Relaxed crystal structures

MgZr2SnO6 (P63/mcm), relaxed in r2SCAN+rVV10:
{"group": "P6_3/mcm", "cell": {"a": 5.454, "c": 11.533}, "sites": [["Mg", "2b", 0, 0, 0], ["Zr", "4d", "1/3", "2/3", 0], ["Sn", "2a", 0, 0, 0.25], ["O", "12k", 0.33, 0, 0.0916]]}

MgZr2SnO6 (R-3), relaxed in r2SCAN+rVV10:
{"group": "R-3", "cell": {"a": 5.364, "c": 34.789}, "sites": [["Mg", "6c", 0, 0, 0.3232], ["Zr", "6c", 0, 0, 0.0599], ["Zr", "6c", 0, 0, 0.4083], ["Sn", "6c", 0, 0, 0.2017], ["O", "18f", 0.641, 0.6786, 0.0338], ["O", "18f", 0.6837, 0.006, 0.099]]}

MgZr2SnO6 (P21/c), relaxed in r2SCAN+rVV10:
{"group": "P2_1/c", "cell": {"a": 35.75, "b": 5.41, "c": 5.247, "beta": 93.98}, "sites": [["Mg", "4e", 0.0358, 0.1221, 0.6171], ["Mg", "4e", 0.0336, 0.6257, 0.5947], ["Zr", "4e", 0.1089, 0.0367, 0.3275], ["Zr", "4e", 0.172, 0.9564, 0.8645], ["Zr", "4e", 0.2496, 0.0422, 0.2444], ["Zr", "4e", 0.3117, 0.9579, 0.7867], ["Sn", "4e", 0.3882, 0.0388, 0.1694], ["Sn", "4e", 0.4674, 0.4973, 0.2344], ["O", "4e", 0.0002, 0.1253, 0.2467], ["O", "4e", 0.0738, 0.1418, 0.9842], ["O", "4e", 0.0636, 0.6253, 0.9306], ["O", "4e", 0.1343, 0.7478, 0.5869], ["O", "4e", 0.1462, 0.229, 0.5992], ["O", "4e", 0.2002, 0.6477, 0.7339], ["O", "4e", 0.2215, 0.3501, 0.3775], ["O", "4e", 0.2729, 0.7588, 0.4983], ["O", "4e", 0.2883, 0.2368, 0.5306], ["O", "4e", 0.3379, 0.6478, 0.6582], ["O", "4e", 0.3637, 0.3596, 0.3065], ["O", "4e", 0.5011, 0.2496, 0.5006]]}

MgZr2SnO6 (R3), relaxed in r2SCAN+rVV10:
{"group": "R3", "cell": {"a": 5.549, "c": 14.321}, "sites": [["Zr", "3a", 0, 0, 0], ["Zr", "3a", 0, 0, 0.5085], ["Mg", "3a", 0, 0, 0.2958], ["Sn", "3a", 0, 0, 0.771], ["O", "9b", 0.1037, 0.3569, 0.0695], ["O", "9b", 0.6489, 0.9675, 0.5705]]}

MgZr2SnO6 (Pc), relaxed in r2SCAN+rVV10:
{"group": "Pc", "cell": {"a": 34.829, "b": 5.396, "c": 5.253, "beta": 93.31}, "sites": [["Mg", "2a", 0.0366, 0.8718, 0.614], ["Mg", "2a", 0.0343, 0.3755, 0.5918], ["Mg", "2a", 0.9632, 0.6281, 0.3851], ["Mg", "2a", 0.9655, 0.1245, 0.4075], ["Zr", "2a", 0.1117, 0.7868, 0.319], ["Zr", "2a", 0.8881, 0.7138, 0.6815], ["Zr", "2a", 0.1764, 0.7065, 0.8509], ["Zr", "2a", 0.8234, 0.792, 0.1498], ["Zr", "2a", 0.2562, 0.7925, 0.2234], ["Zr", "2a", 0.7435, 0.712, 0.7822], ["Zr", "2a", 0.3201, 0.7085, 0.7591], ["Zr", "2a", 0.3998, 0.788, 0.1284], ["Sn", "2a", 0.678, 0.775, 0.2498], ["Sn", "2a", 0.4653, 0.725, 0.6615], ["Sn", "2a", 0.5383, 0.2424, 0.6928], ["Sn", "2a", 0.6049, 0.7424, 0.7187], ["O", "2a", 0.0001, 0.8754, 0.2463], ["O", "2a", -0.0003, 0.6246, 0.753], ["O", "2a", 0.0757, 0.8919, 0.9784], ["O", "2a", 0.9242, 0.6084, 0.0212], ["O", "2a", 0.0651, 0.3757, 0.925], ["O", "2a", 0.9346, 0.1242, 0.0743], ["O", "2a", 0.1377, 0.4979, 0.5766], ["O", "2a", 0.862, 0.0024, 0.4235], ["O", "2a", 0.1499, 0.9794, 0.5876], ["O", "2a", 0.8499, 0.5202, 0.4132], ["O", "2a", 0.2055, 0.3992, 0.7161], ["O", "2a", 0.7938, 0.0972, 0.2859], ["O", "2a", 0.2271, 0.0991, 0.3599], ["O", "2a", 0.773, 0.4028, 0.6399], ["O", "2a", 0.2806, 0.5108, 0.4771], ["O", "2a", 0.7163, 1.0001, 0.5233], ["O", "2a", 0.2957, 0.9898, 0.5053], ["O", "2a", 0.7051, 0.5107, 0.503], ["O", "2a", 0.349, 0.4007, 0.6241], ["O", "2a", 0.3709, 0.1008, 0.2677], ["O", "2a", 0.4269, 0.5007, 0.3878], ["O", "2a", 0.4383, 0.9896, 0.4084], ["O", "2a", 0.5738, 0.0001, 0.4566], ["O", "2a", 0.5695, 0.4999, 0.4549]]}

MgZr2SnO6 (Pc), relaxed in r2SCAN+rVV10:
{"group": "Pc", "cell": {"a": 35.449, "b": 5.417, "c": 5.253, "beta": 94.4}, "sites": [["Mg", "2a", 0.036, 0.8722, 0.619], ["Mg", "2a", 0.0335, 0.3752, 0.5952], ["Mg", "2a", 0.9645, 0.633, 0.3864], ["Mg", "2a", 0.9653, 0.1228, 0.3998], ["Zr", "2a", 0.1096, 0.7869, 0.3327], ["Zr", "2a", 0.1732, 0.706, 0.8727], ["Zr", "2a", 0.2515, 0.7933, 0.2563], ["Zr", "2a", 0.3142, 0.7066, 0.8002], ["Zr", "2a", 0.3924, 0.7932, 0.1851], ["Zr", "2a", 0.455, 0.7069, 0.7296], ["Zr", "2a", 0.5331, 0.7925, 0.1149], ["Zr", "2a", 0.5956, 0.7076, 0.6605], ["Sn", "2a", 0.8918, 0.6872, 0.6868], ["Sn", "2a", 0.6727, 0.7904, 0.0465], ["Sn", "2a", 0.7531, 0.2562, 0.1168], ["Sn", "2a", 0.8186, 0.7585, 0.1508], ["O", "2a", 0.9274, 0.6074, 0.0236], ["O", "2a", 0.9342, 0.1194, 0.0614], ["O", "2a", 0.0001, 0.8768, 0.2454], ["O", "2a", -0.0005, 0.6251, 0.7519], ["O", "2a", 0.0743, 0.8919, 0.9873], ["O", "2a", 0.0639, 0.3754, 0.9326], ["O", "2a", 0.1352, 0.4977, 0.5933], ["O", "2a", 0.1472, 0.9787, 0.6066], ["O", "2a", 0.2017, 0.3985, 0.7426], ["O", "2a", 0.223, 0.0997, 0.3884], ["O", "2a", 0.2754, 0.5108, 0.5126], ["O", "2a", 0.2904, 0.9885, 0.5433], ["O", "2a", 0.3422, 0.3973, 0.6705], ["O", "2a", 0.3644, 0.1027, 0.3149], ["O", "2a", 0.4161, 0.5113, 0.4418], ["O", "2a", 0.4313, 0.9886, 0.4728], ["O", "2a", 0.4829, 0.3968, 0.6004], ["O", "2a", 0.5053, 0.1027, 0.2446], ["O", "2a", 0.5565, 0.5096, 0.3703], ["O", "2a", 0.5722, 0.9869, 0.4037], ["O", "2a", 0.6222, 0.398, 0.5331], ["O", "2a", 0.648, 0.1104, 0.1822], ["O", "2a", 0.7843, -0.0005, 0.3829], ["O", "2a", 0.7874, 0.5002, 0.3849]]}

MgZr2SnO6 (P-1), relaxed in r2SCAN+rVV10:
{"group": "P-1", "cell": {"a": 35.509, "b": 5.199, "c": 5.497, "alpha": 89.85, "beta": 91, "gamma": 94.07}, "sites": [["Mg", "2i", 0.5351, 0.6109, 0.122], ["Mg", "2i", 0.5354, 0.1111, 0.3861], ["Mg", "2i", 0.5341, 0.5969, 0.6314], ["Mg", "2i", 0.5345, 0.0966, 0.8764], ["Zr", "2i", 0.0319, 0.9719, 0.2575], ["Zr", "2i", 0.0318, 0.5587, 0.7577], ["Zr", "2i", 0.1102, 0.0971, 0.6041], ["Zr", "2i", 0.1103, 0.5108, 0.104], ["Zr", "2i", 0.1742, 0.0428, 0.1188], ["Zr", "2i", 0.174, 0.6267, 0.6189], ["Zr", "2i", 0.2523, 0.1621, 0.4646], ["Zr", "2i", 0.2524, 0.5839, 0.9638], ["Sn", "2i", 0.3168, 0.1276, 0.9799], ["Sn", "2i", 0.3168, 0.6821, 0.4741], ["Sn", "2i", 0.6076, 0.3144, 0.0775], ["Sn", "2i", 0.6076, 0.8027, 0.4517], ["O", "2i", 0.0072, 0.2477, 0.0222], ["O", "2i", 0.0072, 0.2594, 0.5222], ["O", "2i", 0.0624, 0.7144, 0.0786], ["O", "2i", 0.0624, 0.8463, 0.5786], ["O", "2i", 0.0797, 0.355, 0.7827], ["O", "2i", 0.0797, 0.2227, 0.2826], ["O", "2i", 0.1351, 0.8217, 0.8392], ["O", "2i", 0.1351, 0.8099, 0.3392], ["O", "2i", 0.1493, 0.3177, 0.884], ["O", "2i", 0.1492, 0.328, 0.3841], ["O", "2i", 0.205, 0.7887, 0.937], ["O", "2i", 0.2049, 0.9121, 0.4382], ["O", "2i", 0.2216, 0.4215, 0.6465], ["O", "2i", 0.2214, 0.2954, 0.1466], ["O", "2i", 0.2795, 0.8881, 0.7037], ["O", "2i", 0.2782, 0.8844, 0.2037], ["O", "2i", 0.2909, 0.3895, 0.7386], ["O", "2i", 0.2904, 0.3945, 0.2385], ["O", "2i", 0.5004, 0.2464, 0.1257], ["O", "2i", 0.5005, 0.7481, 0.3739], ["O", "2i", 0.5729, 0.972, 0.1523], ["O", "2i", 0.5713, 0.4687, 0.3662], ["O", "2i", 0.5655, 0.9356, 0.6369], ["O", "2i", 0.5651, 0.4365, 0.8783]]}

MgZr2SnO6 (P21/c), relaxed in r2SCAN+rVV10:
{"group": "P2_1/c", "cell": {"a": 34.726, "b": 5.735, "c": 5.252, "beta": 90.09}, "sites": [["Mg", "4e", 0.0355, 0.1205, 0.5979], ["Mg", "4e", 0.0347, 0.63, 0.5775], ["Zr", "4e", 0.1091, 0.0639, 0.2569], ["Zr", "4e", 0.1795, 0.935, 0.7549], ["Zr", "4e", 0.2509, 0.0643, 0.2551], ["Zr", "4e", 0.3222, 0.9371, 0.7573], ["Sn", "4e", 0.3931, 0.0558, 0.2536], ["Sn", "4e", 0.4678, 0.5044, 0.2495], ["O", "4e", -0.0001, 0.1245, 0.2477], ["O", "4e", 0.0718, 0.1415, 0.945], ["O", "4e", 0.0666, 0.6214, 0.9041], ["O", "4e", 0.1405, 0.1488, 0.5814], ["O", "4e", 0.1468, 0.652, 0.5729], ["O", "4e", 0.2186, 0.1473, 0.9318], ["O", "4e", 0.2118, 0.647, 0.931], ["O", "4e", 0.2834, 0.1495, 0.5765], ["O", "4e", 0.2898, 0.6483, 0.5786], ["O", "4e", 0.3627, 0.1546, 0.9221], ["O", "4e", 0.3539, 0.6541, 0.9367], ["O", "4e", 0.4993, 0.2507, 0]]}

MgZr2SnO6 (Pc), relaxed in r2SCAN+rVV10:
{"group": "Pc", "cell": {"a": 34.67, "b": 5.814, "c": 5.243, "beta": 89.68}, "sites": [["Mg", "2a", 0.035, 0.8695, 0.596], ["Mg", "2a", 0.036, 0.3812, 0.5803], ["Mg", "2a", 0.9658, 0.6305, 0.4107], ["Mg", "2a", 0.9648, 0.1188, 0.4264], ["Zr", "2a", 0.2511, 0.818, 0.2616], ["Zr", "2a", 0.3221, 0.6824, 0.7589], ["Zr", "2a", 0.3931, 0.8174, 0.2561], ["Zr", "2a", 0.464, 0.6827, 0.7535], ["Zr", "2a", 0.535, 0.8173, 0.2508], ["Zr", "2a", 0.606, 0.6826, 0.7481], ["Zr", "2a", 0.677, 0.8176, 0.2456], ["Zr", "2a", 0.748, 0.682, 0.7431], ["Sn", "2a", 0.1086, 0.8288, 0.2657], ["Sn", "2a", 0.8921, 0.6715, 0.7408], ["Sn", "2a", 0.1804, 0.6842, 0.7654], ["Sn", "2a", 0.8187, 0.8153, 0.241], ["O", "2a", 0.0002, 0.8752, 0.2497], ["O", "2a", 0.0006, 0.6248, 0.757], ["O", "2a", 0.0722, 0.8945, 0.9424], ["O", "2a", 0.0665, 0.3697, 0.9075], ["O", "2a", 0.9285, 0.6053, 0.0646], ["O", "2a", 0.9343, 0.1303, 0.099], ["O", "2a", 0.2112, 0.3983, 0.9293], ["O", "2a", 0.2193, 0.8996, 0.9388], ["O", "2a", 0.2833, 0.8956, 0.5857], ["O", "2a", 0.2898, 0.3963, 0.5845], ["O", "2a", 0.3542, 0.3952, 0.9318], ["O", "2a", 0.3609, 0.8952, 0.9317], ["O", "2a", 0.4252, 0.8954, 0.5804], ["O", "2a", 0.4319, 0.3954, 0.5802], ["O", "2a", 0.4962, 0.3954, 0.9267], ["O", "2a", 0.5029, 0.8954, 0.9265], ["O", "2a", 0.5672, 0.8954, 0.5751], ["O", "2a", 0.5739, 0.3953, 0.5748], ["O", "2a", 0.6382, 0.3952, 0.9214], ["O", "2a", 0.6449, 0.8952, 0.9208], ["O", "2a", 0.7093, 0.8964, 0.5686], ["O", "2a", 0.7158, 0.3956, 0.5695], ["O", "2a", 0.7797, 0.3996, 0.9177], ["O", "2a", 0.788, 0.8981, 0.9066]]}

MgZr2SnO6 (Pc), relaxed in r2SCAN+rVV10:
{"group": "Pc", "cell": {"a": 34.713, "b": 5.738, "c": 5.248, "beta": 89.92}, "sites": [["Mg", "2a", 0.0355, 0.8708, 0.598], ["Mg", "2a", 0.0347, 0.3796, 0.5775], ["Mg", "2a", 0.965, 0.6314, 0.4064], ["Mg", "2a", 0.9648, 0.1194, 0.4214], ["Zr", "2a", 0.1091, 0.8139, 0.2557], ["Zr", "2a", 0.1796, 0.6851, 0.7523], ["Zr", "2a", 0.251, 0.8144, 0.2513], ["Zr", "2a", 0.3223, 0.6859, 0.7509], ["Zr", "2a", 0.3937, 0.814, 0.2502], ["Zr", "2a", 0.465, 0.686, 0.7496], ["Zr", "2a", 0.5364, 0.8138, 0.2488], ["Zr", "2a", 0.6077, 0.6871, 0.7493], ["Sn", "2a", 0.6786, 0.8063, 0.2448], ["Sn", "2a", 0.7534, 0.2563, 0.2398], ["Sn", "2a", 0.8178, 0.7572, 0.2394], ["Sn", "2a", 0.8915, 0.6785, 0.7378], ["O", "2a", 0, 0.8744, 0.2472], ["O", "2a", 0, 0.6248, 0.7535], ["O", "2a", 0.0719, 0.8914, 0.9441], ["O", "2a", 0.0666, 0.3712, 0.9038], ["O", "2a", 0.9276, 0.6046, 0.0596], ["O", "2a", 0.934, 0.1269, 0.0949], ["O", "2a", 0.1406, 0.8988, 0.5797], ["O", "2a", 0.1469, 0.402, 0.571], ["O", "2a", 0.2119, 0.3971, 0.9277], ["O", "2a", 0.2186, 0.8975, 0.929], ["O", "2a", 0.2833, 0.8978, 0.5741], ["O", "2a", 0.29, 0.3979, 0.5739], ["O", "2a", 0.3547, 0.3978, 0.9277], ["O", "2a", 0.3613, 0.8978, 0.9277], ["O", "2a", 0.426, 0.8979, 0.5727], ["O", "2a", 0.4327, 0.3978, 0.5726], ["O", "2a", 0.4973, 0.3977, 0.9265], ["O", "2a", 0.5041, 0.8976, 0.9259], ["O", "2a", 0.5689, 0.8995, 0.5695], ["O", "2a", 0.5753, 0.3983, 0.5713], ["O", "2a", 0.6395, 0.4039, 0.9279], ["O", "2a", 0.6482, 0.9044, 0.9137], ["O", "2a", 0.7841, 0.0006, -0.0103], ["O", "2a", 0.787, 0.4993, -0.0101]]}

MgZr2SnO6 (Pmc21), relaxed in r2SCAN+rVV10:
{"group": "Pmc2_1", "cell": {"a": 8.133, "b": 5.479, "c": 5.678}, "sites": [["Mg", "2a", 0, 0.2305, 0], ["Zr", "4c", 0.2321, 0.2571, 0.4635], ["Sn", "2b", 0.5, 0.2016, 0.0115], ["O", "2a", 0, 0.1285, 0.392], ["O", "2b", 0.5, 0.2, 0.4171], ["O", "4c", 0.1696, 0.4313, 0.7693], ["O", "4c", 0.2585, 0.0808, 0.1242]]}

MgZr2SnO6 (Ibca), relaxed in r2SCAN+rVV10:
{"group": "Ibca", "cell": {"a": 10.227, "b": 10.15, "c": 10.38}, "sites": [["Mg", "8b", 0.25, 0.25, 0.25], ["Zr", "8c", 0.4504, 0, 0.25], ["Zr", "8d", 0.25, 0.4773, 0], ["Sn", "8e", 0, 0.25, 0.4776], ["O", "16f", 0.3663, 0.139, 0.3672], ["O", "16f", 0.3976, 0.4254, 0.1355], ["O", "16f", 0.1736, 0.3785, 0.3811]]}

MgZr2SnO6 (P21/m), relaxed in r2SCAN+rVV10:
{"group": "P2_1/m", "cell": {"a": 5.891, "b": 3.407, "c": 25.186, "beta": 92.28}, "sites": [["Mg", "2e", 0.2209, 0.25, 0.3144], ["Mg", "2e", 0.2782, 0.25, 0.6821], ["Zr", "2e", 0.6112, 0.25, 0.5833], ["Zr", "2e", 0.6483, 0.25, 0.8117], ["Zr", "2e", 0.8528, 0.25, 0.2156], ["Zr", "2e", 0.8912, 0.25, 0.4435], ["Sn", "2e", 0.0437, 0.25, 0.9399], ["Sn", "2e", 0.478, 0.25, 0.0704], ["O", "2e", 0.0102, 0.25, 0.8216], ["O", "2e", 0.131, 0.25, 0.0288], ["O", "2e", 0.1658, 0.25, 0.3937], ["O", "2e", 0.2351, 0.25, 0.2326], ["O", "2e", 0.2357, 0.25, 0.6004], ["O", "2e", 0.3584, 0.25, 0.7614], ["O", "2e", 0.5358, 0.25, 0.4527], ["O", "2e", 0.5555, 0.25, 0.1593], ["O", "2e", 0.6078, 0.25, 0.6658], ["O", "2e", 0.6963, 0.25, 0.8967], ["O", "2e", 0.8852, 0.25, 0.2982], ["O", "2e", 0.8911, 0.25, 0.5277]]}

MgZr2O5 (Pnma), relaxed in r2SCAN+rVV10:
{"group": "Pnma", "cell": {"a": 18.613, "b": 3.396, "c": 5.852}, "sites": [["Mg", "4c", 0.2478, 0.75, 0.7527], ["Zr", "4c", 0.0765, 0.25, 0.9002], ["Zr", "4c", 0.1138, 0.75, 0.4028], ["O", "4c", 0.0379, 0.75, 0.1131], ["O", "4c", 0.064, 0.25, 0.5429], ["O", "4c", 0.1448, 0.25, 0.1833], ["O", "4c", 0.1368, 0.75, 0.7805], ["O", "4c", 0.2255, 0.75, 0.4196]]}

MgZr2O5 (P21/c), relaxed in r2SCAN+rVV10:
{"group": "P2_1/c", "cell": {"a": 25.112, "b": 5.417, "c": 5.217, "beta": 94.6}, "sites": [["Mg", "4e", 0.0511, 0.1223, 0.6192], ["Mg", "4e", 0.0478, 0.6261, 0.5966], ["Zr", "4e", 0.1552, 0.036, 0.3319], ["Zr", "4e", 0.2453, 0.9566, 0.8736], ["Zr", "4e", 0.356, 0.0426, 0.2603], ["Zr", "4e", 0.4448, 0.9572, 0.8062], ["O", "4e", 0.0004, 0.1252, 0.2472], ["O", "4e", 0.1051, 0.1411, 0.9866], ["O", "4e", 0.0908, 0.6252, 0.9352], ["O", "4e", 0.1916, 0.7476, 0.5937], ["O", "4e", 0.2084, 0.2289, 0.6061], ["O", "4e", 0.2853, 0.6455, 0.7482], ["O", "4e", 0.3161, 0.3526, 0.3881], ["O", "4e", 0.3898, 0.7608, 0.5185], ["O", "4e", 0.411, 0.2385, 0.5474], ["O", "4e", 0.4841, 0.6446, 0.6806]]}
